Relaxed structures: P42/mnm ZnSb2O6(100) on Pm-3m KZnF3(100)

2 cells of ZnSb2O6(100) on 5 of KZnF3(100), with [010] along [012]; the film is strained by −3.0% and −3.4% in the plane and +3.8% along its normal. The learned potential PET-MAD placed the film on the substrate, for up to three pairs of terminations. DFT then relaxed up to 6 Å on each side of the interface, with the rest of the substrate held and the rest of the film rigid, and the same atoms of each slab alone.

The interface (75 F, 25 K, 96 O, 32 Sb and 41 Zn atoms), relaxed in r2SCAN+rVV10:
269
Lattice="4.0344 8.0688 0 -8.0688 4.0344 0 0 0 53.76" pbc="T T F"
F -2.022 2.016 7.29
F -6.057 6.05 7.29
F -2.022 6.05 7.29
F 2.012 6.05 7.29
F -2.022 10.085 7.29
K -4.037 4.032 7.458
K -0.003 4.032 7.458
K -4.037 8.067 7.458
K -0.003 8.067 7.458
K 4.032 8.067 7.458
Zn -2.021 2.017 9.283
F -0.003 2.015 9.326
F -6.055 4.034 9.326
F -2.021 4.034 9.326
F 2.014 4.034 9.326
F -4.037 6.049 9.326
F -0.003 6.049 9.326
Zn -6.055 6.051 9.283
Zn -2.021 6.051 9.283
Zn 2.014 6.051 9.283
F -2.021 8.069 9.326
F 2.014 8.069 9.326
F -4.037 10.083 9.326
Zn -2.021 10.086 9.283
F -0.003 10.083 9.326
F -2.018 2.016 11.313
K -4.036 4.03 11.349
K -0.002 4.031 11.349
F -6.053 6.05 11.313
F -2.018 6.05 11.313
F 2.016 6.05 11.313
K -4.036 8.065 11.349
K -0.002 8.065 11.349
K 4.033 8.065 11.349
F -2.018 10.085 11.313
F -4.034 2.017 13.328
Zn -2.017 2.017 13.328
F 0 2.017 13.328
F -6.052 4.034 13.328
F -2.017 4.034 13.328
F 2.017 4.034 13.328
Zn -6.052 6.052 13.328
F -4.034 6.052 13.328
Zn -2.017 6.052 13.328
F 0 6.052 13.328
Zn 2.017 6.052 13.328
F -2.017 8.069 13.328
F 2.017 8.069 13.328
F -4.034 10.086 13.328
Zn -2.017 10.086 13.328
K 0 0 15.346
F -2.017 2.017 15.346
K -4.034 4.034 15.346
K 0 4.034 15.346
F -6.052 6.052 15.346
F -2.017 6.052 15.346
F 2.017 6.052 15.346
K -4.034 8.069 15.346
K 0 8.069 15.346
F -2.017 10.086 15.346
F -4.034 2.017 17.363
Zn -2.017 2.017 17.363
F 0 2.017 17.363
F -6.052 4.034 17.363
F -2.017 4.034 17.363
F 2.017 4.034 17.363
Zn -6.052 6.052 17.363
F -4.034 6.052 17.363
Zn -2.017 6.052 17.363
F 0 6.052 17.363
Zn 2.017 6.052 17.363
F -2.017 8.069 17.363
F 2.017 8.069 17.363
F -4.034 10.086 17.363
Zn -2.017 10.086 17.363
K 0 0 19.38
F -2.017 2.017 19.38
K -4.034 4.034 19.38
K 0 4.034 19.38
F -6.052 6.052 19.38
F -2.017 6.052 19.38
F 2.017 6.052 19.38
K -4.034 8.069 19.38
K 0 8.069 19.38
F -2.017 10.086 19.38
Zn -2 2.006 21.339
F 0.036 2.01 21.273
F -2.025 4.044 21.327
F 0.002 6.055 21.269
F -2.074 8.068 21.344
F -6.035 4.019 21.395
Zn -6.039 6.033 21.444
Zn -2.019 6.057 21.395
F 2.013 8.048 21.409
F -6.009 8.07 21.417
Zn -2.034 10.073 21.413
F 0.008 10.057 21.369
F -4.042 6.019 21.476
Zn 1.981 6.056 21.46
F -4.081 10.093 21.457
K 0.046 4.049 23.131
K -8.051 4.041 23.24
F -1.808 2.081 23.283
K -3.925 3.894 23.329
K -0.114 8.121 23.314
F -1.769 6.109 23.387
K -4.089 8.049 23.38
F -1.959 10.037 23.415
F -6.26 6.038 23.513
F 1.588 6.013 23.576
F -4.031 5.937 24.857
F -4.273 10.215 24.859
F -1.623 3.996 24.955
F 1.754 8.37 24.963
Zn -1.415 2.088 25.255
F -2.227 8.016 25.301
Zn -2.116 5.966 25.38
F -5.471 3.583 25.468
Zn -2.431 9.941 25.52
Zn -5.809 5.526 25.57
Zn 1.97 6.521 25.605
F 0.279 1.217 25.694
F -0.099 6.123 26.455
F 2.363 4.808 26.619
F -2.289 2.359 26.947
O -2.478 5.236 27.164
O -5.38 6.277 27.3
O -0.523 9.038 27.266
O -3.21 10.477 27.289
O 0.058 3.541 27.378
O 2.166 7.561 27.368
Sb 1.823 3.686 28.203
Sb -0.85 5.094 28.163
Sb 1.097 9.077 28.224
Zn -3.597 6.363 28.266
Zn -1.497 10.395 28.302
Sb -4.199 11.699 28.344
O -1.074 1.196 29.024
O 0.952 5.298 28.997
O -4.46 8.044 29.043
O -6.466 4.042 29.093
O -1.632 6.673 29.086
O -3.709 2.589 29.167
O -1.458 3.996 29.728
O -6.731 6.65 29.818
O 0.62 7.993 29.811
O -4.719 10.621 29.846
O -4.104 5.271 29.857
O -2.099 9.292 29.873
Zn -0.511 2.397 30.625
Sb -3.165 3.719 30.668
Sb -5.896 5.094 30.676
Zn 1.491 6.361 30.68
Sb -1.136 7.743 30.656
Sb -3.879 9.055 30.674
O -4.963 3.56 31.503
O -2.934 7.54 31.486
O -2.308 2.199 31.575
O -7.632 4.832 31.551
O -0.308 6.22 31.573
O -5.609 8.842 31.552
O 0.086 3.551 32.231
O -2.579 4.832 32.195
O -5.351 6.21 32.209
O 2.101 7.576 32.24
O -0.564 8.866 32.187
O -3.348 10.225 32.198
Sb -0.857 5.062 33.091
Zn -3.531 6.396 33.086
Sb -6.204 7.729 33.08
Sb 1.16 9.096 33.091
Zn -1.514 10.43 33.086
Sb -4.187 11.764 33.08
O -1.098 1.163 33.951
O -3.751 2.517 34.017
O -6.519 3.882 34.028
O 0.919 5.197 33.951
O -1.734 6.551 34.017
O -4.502 7.917 34.028
O -1.475 3.882 34.566
O -4.124 5.197 34.643
O -6.778 6.549 34.573
O 0.542 7.916 34.566
O -2.107 9.231 34.643
O -4.761 10.583 34.573
Zn -0.506 2.361 35.509
Sb -3.178 3.695 35.514
Sb -5.9 5.062 35.502
Zn 1.511 6.395 35.509
Sb -1.161 7.73 35.514
Sb -3.883 9.097 35.502
O -2.302 2.206 36.44
O -4.954 3.559 36.373
O -0.285 6.24 36.44
O -2.937 7.594 36.373
O -7.603 4.877 36.452
O -5.585 8.911 36.452
O -2.561 4.874 36.988
O -5.327 6.243 36.994
O -0.544 8.908 36.988
O -3.309 10.278 36.994
O 0.089 3.56 37.063
O 2.106 7.595 37.063
Sb -0.857 5.062 37.935
Zn -3.531 6.396 37.93
Sb -6.204 7.729 37.924
Sb 1.16 9.096 37.935
Zn -1.514 10.43 37.93
Sb -4.187 11.764 37.924
O -1.098 1.163 38.794
O 0.919 5.197 38.794
O -3.751 2.517 38.861
O -6.519 3.882 38.872
O -1.734 6.551 38.861
O -4.502 7.917 38.872
O -1.475 3.882 39.41
O -6.778 6.549 39.417
O 0.542 7.916 39.41
O -4.761 10.583 39.417
O -4.124 5.197 39.487
O -2.107 9.231 39.487
Sb -5.9 5.062 40.346
Sb -3.883 9.097 40.346
Zn -0.506 2.361 40.353
Sb -3.178 3.695 40.358
Zn 1.511 6.395 40.353
Sb -1.161 7.73 40.358
O -2.323 2.169 41.245
O -4.96 3.544 41.199
O -7.63 4.835 41.249
O -0.306 6.204 41.245
O -2.942 7.578 41.199
O -5.613 8.87 41.249
O 0.086 3.545 41.946
O -2.576 4.821 41.89
O -5.36 6.216 41.884
O 2.104 7.579 41.946
O -0.559 8.856 41.89
O -3.343 10.251 41.884
Zn -3.546 6.365 42.74
Zn -1.529 10.399 42.74
Sb -0.838 5.073 42.79
Sb -6.2 7.756 42.784
Sb 1.179 9.107 42.79
Sb -4.183 11.79 42.784
O -1.058 1.25 43.626
O -3.722 2.618 43.596
O -6.436 3.974 43.597
O 0.959 5.284 43.626
O -1.705 6.652 43.596
O -4.418 8.009 43.597
O -1.407 4.059 44.382
O -6.671 6.689 44.373
O 0.61 8.093 44.382
O -4.654 10.724 44.373
O -4.052 5.343 44.497
O -2.035 9.377 44.497
Sb -3.19 3.643 45.166
Sb -5.93 5.018 45.162
Sb -1.173 7.677 45.166
Sb -3.913 9.052 45.162
Zn -0.558 2.25 45.414
Zn 1.459 6.285 45.414
O -4.911 3.635 46.131
O -2.894 7.669 46.131
O -2.235 2.53 46.321
O -7.389 5.123 46.322
O -0.218 6.565 46.321
O -5.371 9.158 46.322

The strained slab of P42/mnm ZnSb2O6(100) alone (96 O, 32 Sb and 16 Zn atoms), relaxed in r2SCAN+rVV10:
144
Lattice="4.0344 8.0688 0 -8.0688 4.0344 0 0 0 33.6" pbc="T T F"
O -2.387 5.042 7.213
O -5.31 6.494 7.213
O -0.37 9.076 7.212
O -3.292 10.529 7.214
O 0.086 3.553 7.418
O 2.104 7.588 7.417
Zn -3.633 6.201 8.112
Zn -1.615 10.235 8.112
Sb -0.927 4.945 8.365
Sb -6.261 7.609 8.362
Sb 1.09 8.979 8.364
Sb -4.243 11.643 8.362
O -1.068 1.238 9.028
O 0.949 5.273 9.028
O -6.5 3.991 9.15
O -4.484 8.025 9.15
O -3.677 2.579 9.156
O -1.661 6.614 9.156
O -1.438 3.909 9.927
O -4.126 5.21 9.9
O -6.78 6.582 9.928
O 0.58 7.944 9.927
O -2.109 9.244 9.9
O -4.763 10.616 9.928
Sb -3.214 3.65 10.738
Sb -5.922 5.002 10.732
Sb -1.197 7.684 10.738
Sb -3.905 9.036 10.732
Zn -0.562 2.256 10.776
Zn 1.456 6.291 10.776
O -2.375 2.115 11.646
O -4.995 3.477 11.572
O -7.653 4.752 11.641
O -0.358 6.15 11.646
O -2.977 7.511 11.572
O -5.636 8.787 11.641
O 0.044 3.475 12.325
O -2.624 4.761 12.273
O -5.391 6.136 12.275
O 2.062 7.509 12.325
O -0.607 8.796 12.273
O -3.374 10.17 12.275
Sb -0.897 4.992 13.173
Zn -3.571 6.326 13.167
Sb -6.244 7.659 13.161
Sb 1.12 9.026 13.173
Zn -1.554 10.36 13.167
Sb -4.227 11.694 13.161
O -1.138 1.093 14.032
O 0.879 5.127 14.032
O -3.791 2.447 14.099
O -6.558 3.812 14.109
O -1.773 6.481 14.099
O -4.541 7.847 14.109
O -1.515 3.812 14.647
O 0.502 7.847 14.647
O -4.164 5.127 14.724
O -6.818 6.479 14.654
O -2.147 9.162 14.724
O -4.801 10.514 14.654
Zn -0.546 2.291 15.591
Sb -3.218 3.625 15.595
Sb -5.939 4.992 15.584
Zn 1.472 6.326 15.591
Sb -1.201 7.66 15.595
Sb -3.922 9.027 15.584
O -2.342 2.136 16.522
O -4.994 3.489 16.454
O -7.642 4.807 16.534
O -0.325 6.17 16.522
O -2.977 7.524 16.454
O -5.625 8.841 16.534
O 0.049 3.49 17.144
O -2.601 4.804 17.069
O -5.366 6.173 17.075
O 2.067 7.525 17.144
O -0.584 8.838 17.069
O -3.349 10.208 17.075
Sb -0.897 4.992 18.017
Zn -3.571 6.326 18.011
Sb -6.244 7.659 18.005
Sb 1.12 9.026 18.017
Zn -1.554 10.36 18.011
Sb -4.227 11.694 18.005
O -1.138 1.093 18.876
O -3.791 2.447 18.942
O 0.879 5.127 18.876
O -1.773 6.481 18.942
O -6.558 3.812 18.953
O -4.541 7.847 18.953
O -1.515 3.812 19.491
O -6.818 6.479 19.498
O 0.502 7.847 19.491
O -4.801 10.514 19.498
O -4.164 5.127 19.568
O -2.147 9.162 19.568
Zn -0.546 2.291 20.434
Sb -3.218 3.625 20.439
Sb -5.939 4.992 20.428
Zn 1.472 6.326 20.434
Sb -1.201 7.66 20.439
Sb -3.922 9.027 20.428
O -2.363 2.099 21.327
O -4.999 3.474 21.28
O -7.67 4.766 21.331
O -0.346 6.134 21.327
O -2.982 7.509 21.28
O -5.652 8.8 21.331
O 0.047 3.475 22.027
O -2.615 4.751 21.971
O -5.4 6.146 21.965
O 2.064 7.509 22.027
O -0.598 8.786 21.971
O -3.382 10.181 21.965
Zn -3.586 6.295 22.821
Zn -1.569 10.33 22.821
Sb -0.878 5.003 22.871
Sb -6.24 7.686 22.865
Sb 1.14 9.037 22.871
Sb -4.223 11.72 22.865
O -1.098 1.18 23.708
O -3.762 2.548 23.678
O -6.475 3.905 23.678
O 0.919 5.214 23.708
O -1.745 6.582 23.678
O -4.458 7.939 23.678
O -1.447 3.989 24.464
O -6.71 6.619 24.455
O 0.57 8.023 24.464
O -4.693 10.654 24.455
O -4.091 5.273 24.579
O -2.074 9.308 24.579
Sb -3.23 3.573 25.248
Sb -5.97 4.948 25.244
Sb -1.213 7.607 25.248
Sb -3.952 8.983 25.244
Zn -0.598 2.18 25.495
Zn 1.419 6.215 25.495
O -4.951 3.565 26.212
O -2.934 7.599 26.212
O -2.275 2.46 26.403
O -7.428 5.053 26.404
O -0.257 6.495 26.403
O -5.411 9.088 26.404

The interface (75 F, 25 K, 96 O, 32 Sb and 41 Zn atoms), relaxed in r2SCAN+rVV10:
269
Lattice="4.0344 8.0688 0 -8.0688 4.0344 0 0 0 53.76" pbc="T T F"
F -4.041 2.02 6.961
Zn -2.025 2.018 7.027
F -0.006 2.02 6.961
F -6.061 4.033 6.959
F -2.027 4.033 6.959
F 2.008 4.033 6.959
Zn -6.059 6.052 7.027
F -4.041 6.055 6.961
Zn -2.025 6.052 7.027
F -0.006 6.055 6.961
Zn 2.01 6.052 7.027
F -2.027 8.067 6.959
F 2.008 8.067 6.959
F -4.041 10.089 6.961
Zn -2.025 10.087 7.027
K -4.039 4.034 8.945
K -0.005 4.034 8.945
K -4.039 8.068 8.945
K -0.005 8.068 8.945
K 4.029 8.068 8.945
F -2.021 2.017 9.013
F -6.055 6.051 9.013
F -2.021 6.051 9.013
F 2.013 6.051 9.013
F -2.021 10.085 9.013
Zn -2.021 2.019 11.028
F -0.004 2.017 11.023
F -6.056 4.036 11.025
F -2.022 4.036 11.025
F 2.013 4.036 11.025
Zn -6.055 6.053 11.028
F -4.038 6.051 11.023
Zn -2.021 6.053 11.028
F -0.004 6.051 11.023
Zn 2.013 6.053 11.028
F -2.022 8.071 11.025
F 2.013 8.071 11.025
F -4.038 10.085 11.023
Zn -2.021 10.088 11.028
F -0.004 10.085 11.023
K 0 0 13.038
F -2.017 2.017 13.038
K -4.034 4.034 13.038
K 0 4.034 13.038
F -6.052 6.052 13.038
F -2.017 6.052 13.038
F 2.017 6.052 13.038
K -4.034 8.069 13.038
K 0 8.069 13.038
F -2.017 10.086 13.038
F -4.034 2.017 15.056
Zn -2.017 2.017 15.056
F 0 2.017 15.056
F -6.052 4.034 15.056
F -2.017 4.034 15.056
F 2.017 4.034 15.056
Zn -6.052 6.052 15.056
F -4.034 6.052 15.056
Zn -2.017 6.052 15.056
F 0 6.052 15.056
Zn 2.017 6.052 15.056
F -2.017 8.069 15.056
F 2.017 8.069 15.056
F -4.034 10.086 15.056
Zn -2.017 10.086 15.056
K 0 0 17.073
F -2.017 2.017 17.073
K -4.034 4.034 17.073
K 0 4.034 17.073
F -6.052 6.052 17.073
F -2.017 6.052 17.073
F 2.017 6.052 17.073
K -4.034 8.069 17.073
K 0 8.069 17.073
F -2.017 10.086 17.073
F -4.034 2.017 19.09
Zn -2.017 2.017 19.09
F 0 2.017 19.09
F -6.052 4.034 19.09
F -2.017 4.034 19.09
F 2.017 4.034 19.09
Zn -6.052 6.052 19.09
F -4.034 6.052 19.09
Zn -2.017 6.052 19.09
F 0 6.052 19.09
Zn 2.017 6.052 19.09
F -2.017 8.069 19.09
F 2.017 8.069 19.09
F -4.034 10.086 19.09
Zn -2.017 10.086 19.09
F -2.002 2.03 21.108
K -8.055 4.035 21.09
K -4.03 4.035 21.085
K 0.001 4.033 21.085
F -6.057 6.043 21.108
F 2.029 6.043 21.101
F -2.01 6.058 21.108
K -4.023 8.071 21.087
K -0.009 8.069 21.078
F -2.023 10.088 21.119
F -4.01 6.051 23.04
F 2.03 8.056 23.029
F -4.035 2.017 23.082
Zn -2.004 2 23.135
F 0.028 2.018 23.133
F -6.044 4.046 23.121
F -2.004 4.021 23.117
F -0.024 6.041 23.066
Zn 2.013 6.048 23.123
Zn -6.019 6.067 23.147
F -6.04 8.078 23.065
F -2.025 8.083 23.135
F -4.022 10.103 23.139
Zn -2.024 6.051 23.16
Zn -2.009 10.103 23.172
K 0.017 8.028 24.899
K 0.003 0.022 25.012
K -4 4.02 24.964
K -0.022 4.026 24.981
K -4.014 8.143 25.011
F -2.011 1.894 25.106
F -5.876 6.137 25.124
F 1.919 6.055 25.091
F -2.067 6.031 25.172
F -1.989 10.153 25.197
O -1.765 3.52 27.519
O -4.803 10.116 27.483
O 0.262 7.478 27.553
O -4.464 4.546 27.735
O -7.07 5.913 27.66
O -2.427 8.516 27.812
Zn 1.949 7.149 28.402
Zn -0.149 3.154 28.524
Sb -2.73 4.609 28.684
Sb -5.507 5.916 28.677
Sb -0.689 8.591 28.71
Sb -3.4 9.976 28.703
O -1.535 10.309 29.347
O -3.622 6.263 29.359
O -6.185 7.62 29.448
O -0.95 4.986 29.497
O 1.081 9.014 29.485
O -4.18 11.619 29.513
O -3.235 3.543 30.239
O 1.432 6.195 30.216
O -0.592 2.171 30.263
O -5.974 4.904 30.271
O -1.217 7.57 30.273
O -3.942 8.934 30.254
Sb -2.391 1.962 31.069
Zn -5.082 3.266 31.108
Sb -7.751 4.632 31.083
Sb -0.359 5.992 31.074
Zn -3.076 7.276 31.107
Sb -5.719 8.675 31.057
O 0.571 4.463 31.899
O 2.57 8.505 31.913
O -2.095 5.745 31.977
O -4.893 7.138 31.97
O -0.087 9.782 31.971
O -2.862 11.173 31.984
O -1.856 3.096 32.609
O -7.157 5.75 32.613
O 0.168 7.127 32.612
O -5.135 9.788 32.598
O -4.484 4.469 32.658
O -2.469 8.498 32.66
Zn -0.033 3.284 33.502
Sb -2.706 4.617 33.495
Sb -5.428 5.984 33.507
Zn 1.984 7.318 33.502
Sb -0.689 8.652 33.495
Sb -3.41 10.019 33.507
O -1.003 4.805 34.444
O -3.652 6.12 34.366
O -6.304 7.474 34.433
O 1.014 8.839 34.444
O -1.635 10.154 34.366
O -4.287 11.508 34.433
O -3.28 3.437 34.989
O -6.046 4.805 34.981
O -1.263 7.472 34.989
O -4.029 8.839 34.981
O -0.626 2.085 35.058
O 1.391 6.12 35.058
Sb -2.401 1.951 35.918
Zn -5.077 3.284 35.925
Sb -7.749 4.618 35.929
Sb -0.384 5.985 35.918
Zn -3.059 7.318 35.925
Sb -5.732 8.652 35.929
O 0.561 4.482 36.788
O 2.578 8.516 36.788
O -2.087 5.799 36.868
O -4.856 7.163 36.856
O -0.07 9.834 36.868
O -2.838 11.197 36.856
O -1.828 3.132 37.41
O -7.132 5.797 37.404
O 0.189 7.166 37.41
O -5.114 9.831 37.404
O -4.481 4.483 37.478
O -2.464 8.517 37.478
Zn -0.033 3.284 38.346
Sb -2.706 4.617 38.339
Zn 1.984 7.318 38.346
Sb -0.689 8.652 38.339
Sb -5.428 5.984 38.351
Sb -3.41 10.019 38.351
O -3.652 6.12 39.21
O -1.635 10.154 39.21
O -1.003 4.805 39.288
O -6.304 7.474 39.277
O 1.014 8.839 39.288
O -4.287 11.508 39.277
O -3.28 3.437 39.833
O -6.046 4.805 39.825
O -1.263 7.472 39.833
O -4.029 8.839 39.825
O -0.626 2.085 39.902
O 1.391 6.12 39.902
Sb -2.401 1.951 40.762
Zn -5.077 3.284 40.769
Sb -7.749 4.618 40.773
Sb -0.384 5.985 40.762
Zn -3.059 7.318 40.769
Sb -5.732 8.652 40.773
O 0.556 4.467 41.614
O 2.573 8.501 41.614
O -2.115 5.758 41.665
O -4.876 7.126 41.661
O -0.097 9.793 41.665
O -2.859 11.161 41.661
O -1.862 3.104 42.3
O -7.146 5.744 42.306
O 0.155 7.139 42.3
O -5.129 9.778 42.306
O -4.484 4.467 42.362
O -2.467 8.502 42.362
Zn -0.048 3.253 43.156
Sb -2.702 4.644 43.2
Sb -5.408 5.995 43.205
Zn 1.969 7.288 43.156
Sb -0.685 8.678 43.2
Sb -3.391 10.03 43.205
O -0.92 4.897 44.013
O -3.612 6.207 44.042
O -6.275 7.575 44.012
O 1.097 8.932 44.013
O -1.594 10.241 44.042
O -4.258 11.609 44.012
O -3.172 3.578 44.789
O -5.978 4.981 44.798
O -1.155 7.612 44.789
O -3.961 9.016 44.798
O -0.553 2.231 44.913
O 1.464 6.266 44.913
Sb -2.432 1.906 45.578
Sb -7.761 4.565 45.582
Sb -0.414 5.941 45.578
Sb -5.744 8.6 45.582
Zn -5.129 3.173 45.83
Zn -3.111 7.207 45.83
O 0.604 4.557 46.547
O 2.621 8.592 46.547
O -3.89 2.012 46.738
O -6.805 3.453 46.737
O -1.873 6.046 46.738
O -4.788 7.487 46.737
